Relaxed point defects in ThNiGe (P63/mmc)

Each is one defect in a periodic cell, named by the atoms that it adds and removes. Nearby atoms may have rearranged, and its site needn't be the most stable one. Unless it was free, the lattice is the bulk crystal's, which may come from another functional.

One Th vacancy (Ge16Ni16Th15), relaxed in r2SCAN:
47
Lattice="-6.2772 -3.6241 -7.9214 2.0924 10.8724 0 4.1848 21.7447 -15.8429" pbc="T T T"
Ge 0.01 26.679 -21.842
Ni 0.001 24.223 -21.673
Th -2.077 18.155 -19.854
Th -0.028 21.79 -19.822
Th 2.079 25.414 -19.823
Ge -2.119 13.327 -17.869
Ge 2.115 20.575 -17.925
Ge 0.001 16.945 -17.847
Ni 2.06 22.995 -17.772
Ni -2.084 15.727 -17.655
Ni 0.024 19.368 -17.674
Th 2.121 18.202 -15.87
Th 0.063 21.767 -15.87
Th 2.111 25.363 -15.862
Ge -2.096 15.711 -13.94
Ge -0.018 19.343 -13.944
Ge 2.164 22.948 -13.921
Ge 4.18 26.654 -13.941
Ni 2.065 20.546 -13.768
Ni 4.197 24.241 -13.76
Ni -2.059 13.296 -13.749
Ni -0.017 16.935 -13.708
Th -2.048 10.871 -11.898
Th 0.011 14.501 -11.901
Th 2.092 18.197 -11.898
Ge -2.121 6.079 -9.988
Ge -4.186 2.411 -9.947
Ni -4.187 4.821 -9.851
Ni -2.06 8.5 -9.865
Ge 0.032 9.708 -9.915
Ge 2.098 13.311 -9.925
Ni 2.071 15.736 -9.772
Ni 0.001 12.114 -9.733
Th -4.213 -0.027 -7.934
Th -2.11 3.681 -7.939
Th -0.059 7.276 -7.934
Th 2.091 10.896 -7.909
Ge -2.132 8.459 -5.977
Ge -0.018 12.111 -6.018
Ge 2.135 15.7 -6.02
Ni -2.038 6.048 -5.839
Ni -0.011 9.683 -5.78
Ni 2.082 13.301 -5.787
Th 0.004 7.239 -3.98
Th 2.084 10.893 -3.928
Ge -0.003 2.41 -2.068
Ni -0.005 4.835 -1.85

One Ni vacancy (Ge16Ni15Th16), relaxed in r2SCAN:
47
Lattice="-6.2772 -3.6241 -7.9214 2.0924 10.8724 0 4.1848 21.7447 -15.8429" pbc="T T T"
Ni 0.018 24.144 -21.784
Ge 0.006 26.557 -21.784
Th -2.092 18.101 -19.807
Th 0.025 21.759 -19.803
Th 2.097 25.369 -19.794
Ni -0.005 19.329 -17.858
Ge -2.094 13.293 -17.816
Ni -2.085 15.709 -17.823
Ge 0.003 16.914 -17.823
Ge 2.096 20.533 -17.816
Ni 2.086 22.949 -17.791
Th -2.101 10.868 -15.851
Th -2.09 18.124 -15.853
Th -0.016 14.506 -15.839
Th 2.089 18.116 -15.843
Ni -2.098 13.307 -13.863
Ge -2.106 15.72 -13.863
Ni -0.006 16.905 -13.863
Ge 0 19.324 -13.863
Ni 2.106 20.522 -13.863
Ge 2.069 22.939 -13.863
Ge 4.187 26.582 -13.863
Th -4.182 7.252 -11.872
Th -2.101 10.868 -11.874
Th -0.016 14.506 -11.886
Th 2.089 18.116 -11.882
Ge 2.091 13.288 -9.957
Ge -4.187 2.421 -9.909
Ni -4.178 4.836 -9.902
Ge -2.089 6.042 -9.902
Ni -2.097 8.457 -9.867
Ge 0.003 9.66 -9.909
Ni -0.007 12.076 -9.934
Ni 2.091 15.7 -9.937
Th -4.185 7.229 -7.918
Th -0.005 7.248 -7.921
Th -2.068 10.887 -7.922
Th 0.005 14.497 -7.931
Ni -2.102 6.039 -5.941
Ge -2.087 8.456 -5.941
Ni -0.005 9.688 -5.941
Ge 0.022 12.093 -5.941
Ni 2.113 13.3 -5.941
Ge 2.088 15.707 -5.941
Th -0.005 7.248 -3.961
Ge -0.002 2.415 -1.926
Ni -0.002 4.828 -1.945

One Ge vacancy (Ge15Ni16Th16), relaxed in r2SCAN:
47
Lattice="-6.2772 -3.6241 -7.9214 2.0924 10.8724 0 4.1848 21.7447 -15.8429" pbc="T T T"
Ni -0.002 24.162 -21.787
Ge 0.01 26.582 -21.784
Th -0.021 21.732 -19.795
Th 2.079 25.365 -19.803
Ge -2.086 13.265 -17.823
Ni -2.096 15.678 -17.823
Ge -0.017 16.901 -17.823
Ni -0.006 19.318 -17.823
Ge 2.075 20.554 -17.823
Ni 2.098 22.956 -17.823
Th -2.114 10.86 -15.852
Th -0.013 14.493 -15.844
Th 4.175 21.735 -15.844
Th 4.193 28.99 -15.834
Ni -2.095 13.29 -13.859
Ge -2.083 15.71 -13.863
Ni 0.004 16.915 -13.863
Ge -0.004 19.328 -13.858
Ni 2.093 20.534 -13.859
Ge 2.083 22.948 -13.872
Ge 4.182 26.573 -13.867
Ni 4.181 24.159 -13.766
Th -2.091 10.873 -11.882
Th 0.027 14.486 -11.872
Th 2.094 18.129 -11.891
Th 4.189 21.773 -11.872
Ge -4.176 2.443 -9.902
Ni -4.209 4.843 -9.902
Ge -2.111 6.032 -9.902
Ni -2.077 8.46 -9.902
Ge 0.028 9.658 -9.902
Ni -0.011 12.074 -9.902
Ni 2.08 15.704 -9.902
Th 0.002 7.257 -7.913
Th -2.091 10.873 -7.922
Th 2.097 10.901 -7.931
Th 0.027 14.486 -7.931
Ni 2.089 13.286 -6.038
Ni -2.088 6.043 -5.941
Ge -2.097 8.456 -5.945
Ni 0 9.662 -5.945
Ge -0.009 12.075 -5.932
Ge 2.09 15.701 -5.937
Th 0.009 7.245 -3.97
Th 2.083 10.863 -3.96
Ge 0.003 2.418 -1.98
Ni 0.011 4.844 -1.98
